Relaxed structures from a DFT study of gaseous TaI3; name: tantalum triiodide

They can include metastable forms and fragments. An ion may have rearranged or come apart. Learned potentials proposed many of the starting structures.

The neutral form of TaI3 (3 I and 1 Ta atoms, triplet), relaxed in ωB97X-D3(BJ):
4
pbc="F F F"
Ta 0.039 -0.048 -0.056
I 1.272 -1.574 -1.743
I -0.02 2.553 -0.205
I -1.291 -0.931 2.004

The cation of TaI3 (3 I and 1 Ta atoms, charge +1, doublet), relaxed in ωB97X-D3(BJ):
4
pbc="F F F"
Ta -0.013 0.006 -0.011
I 0.729 -1.417 -1.959
I 0.91 2.337 0.278
I -1.626 -0.925 1.692

The anion of TaI3 (3 I and 1 Ta atoms, charge -1, quartet), relaxed in ωB97X-D3(BJ):
4
pbc="F F F"
Ta 0.134 0.015 0.094
I 1.326 -1.573 -1.721
I -0.107 2.645 -0.42
I -1.352 -1.087 2.048
